Relaxed crystal structures

Bi2NiMnO6 (P21/c), relaxed in r2SCAN+U:
{"group": "P2_1/c", "cell": {"a": 5.359, "b": 5.621, "c": 9.37, "beta": 124.76}, "sites": [["Bi", "4e", 0.2352, 0.0555, 0.7427], ["Ni", "2a", 0, 0, 0], ["Mn", "2d", 0.5, 0, 0.5], ["O", "4e", 0.1703, 0.1891, 0.4659], ["O", "4e", 0.2588, 0.7195, 0.4526], ["O", "4e", 0.3441, 0.0288, 0.2589]]}

Ba3Mn2O5 (C2/m), relaxed in r2SCAN+U:
{"group": "C2/m", "cell": {"a": 11.833, "b": 5.371, "c": 8.157, "beta": 138.24}, "sites": [["Mn", "4i", 0.11, 0, 0.7898], ["Ba", "4i", 0.3077, 0, 0.3973], ["Ba", "2b", 0.5, 0, 0], ["O", "2a", 0, 0, 0], ["O", "4i", 0.1478, 0, 0.5525], ["O", "4i", 0.3542, 0, 0.1352]]}

Sr3Mn2O8 (R-3m), relaxed in r2SCAN:
{"group": "R-3m", "cell": {"a": 5.521, "c": 20.24}, "sites": [["Sr", "3a", 0, 0, 0], ["Sr", "6c", 0, 0, 0.2045], ["Mn", "6c", 0, 0, 0.4063], ["O", "6c", 0, 0, 0.324], ["O", "18h", 0.166, 0.834, 0.5651]]}

Sr3Mn2O8 (Cm), relaxed in r2SCAN+U:
{"group": "Cm", "cell": {"a": 22.733, "b": 3.801, "c": 3.8, "beta": 101.4}, "sites": [["Sr", "2a", 0.5, 0, 0.5], ["Sr", "2a", 0.6722, 0, 0.7119], ["Sr", "2a", 0.3326, 0, 0.3038], ["Mn", "2a", 0.0853, 0, 0.0986], ["Mn", "2a", 0.9112, 0, 0.8948], ["O", "2a", 0.0032, 0, 0.0054], ["O", "2a", 0.0915, 0, 0.6138], ["O", "2a", 0.9155, 0, 0.4007], ["O", "2a", 0.5896, 0, 0.1074], ["O", "2a", 0.4153, 0, 0.901], ["O", "2a", 0.1763, 0, 0.2723], ["O", "2a", 0.8297, 0, 0.7975], ["O", "2a", 0.2235, 0, 1.0629]]}

Sr3Mn2O8 (Imm2), relaxed in r2SCAN+U:
{"group": "Imm2", "cell": {"a": 7.412, "b": 9.412, "c": 5.298}, "sites": [["Sr", "2a", 0, 0, 0], ["Sr", "4d", 0, 0.312, 0.4957], ["Mn", "4c", 0.2581, 0, 0.4521], ["O", "2a", 0, 0, 0.547], ["O", "2b", 0, 0.5, 0.8451], ["O", "4c", 0.3049, 0, 0.7678], ["O", "8e", 0.2217, 0.151, 0.2789]]}
